Computed properties of InYPo2 (R-3m)

This crystal was derived from LiYPo2 (R-3m; itself a constructed crystal) by replacing Li by In.

Structure relaxed by PBEsol in the program VASP. Also run on that structure: the hybrid HSE06 (VASP). Relaxed separately: the machine-learned potential PET-MAD-S 1.6 and r2SCAN (VASP).

Computing times, on virtual CPUs of a shared Intel Xeon server
Method | k-points | One run
PBEsol (VASP) | 10×10×10 | 4.7 min on 1 CPU
r2SCAN (VASP) | 10×10×10 | 2.5 min on 6 CPUs
TM (VASP) | 10×10×10 | 2.9 min on 4 CPUs
HSE06 (VASP) | 10×10×10 | 1.7 h on 16 CPUs
PET-MAD-S 1.6 | n/a | under 1 s on 1 CPU
One run is the wall time to compute the 4-atom cell from scratch, at fixed geometry with those k-points, plus any analysis of its bands, orbitals and charges, which differs between methods. HSE06 (VASP) takes its exact exchange from every second k-point along each axis.

Spin-orbit coupling splits the 6p bands of Po by 2 eV or more, so the gaps, masses and densities of states of a method without it are rough. HSE06 tends to make a metal's bands too wide and its moments too large, so a GGA is often nearer to measurement. The density of states is a broadened average over interpolated bands, and can be 20% or more from the value at the Fermi level itself.

data_InYPo2
_symmetry_space_group_name_H-M 'R-3m'
_symmetry_Int_Tables_number 166
_cell_length_a 4.413
_cell_length_b 4.413
_cell_length_c 24.287
_cell_angle_alpha 90
_cell_angle_beta 90
_cell_angle_gamma 120
loop_
_atom_site_label
_atom_site_fract_x
_atom_site_fract_y
_atom_site_fract_z
In1 0 0 0
Y1 0 0 0.5
Po1 0 0 0.243

At 0 K, PBEsol finds no imaginary vibration at the zone centre.

Band gap (eV): PBEsol gives 0.00, HSE06 gives 0.00, r2SCAN gives 0.16
Formation energy (eV/atom): PBEsol gives −0.723, PET-MAD-S 1.6 gives −0.878
Volume per atom (Å³): PBEsol gives 34.13, PET-MAD-S 1.6 gives 36.53, r2SCAN gives 36.25
Bulk modulus (GPa): PBEsol gives 33, PET-MAD-S 1.6 gives 32
Density of states at E_F (states/eV per atom): PBEsol gives 0.13, HSE06 gives 0.06
Shear modulus (GPa): PBEsol gives 20, PET-MAD-S 1.6 gives 18
Debye temperature from elasticity (K): PBEsol gives 167, PET-MAD-S 1.6 gives 159
Highest phonon at Γ (cm⁻¹): PBEsol gives 165, PET-MAD-S 1.6 gives 159

It has no band gap in PBEsol, and the states at the Fermi level are mainly Y d. It has none in HSE06 either.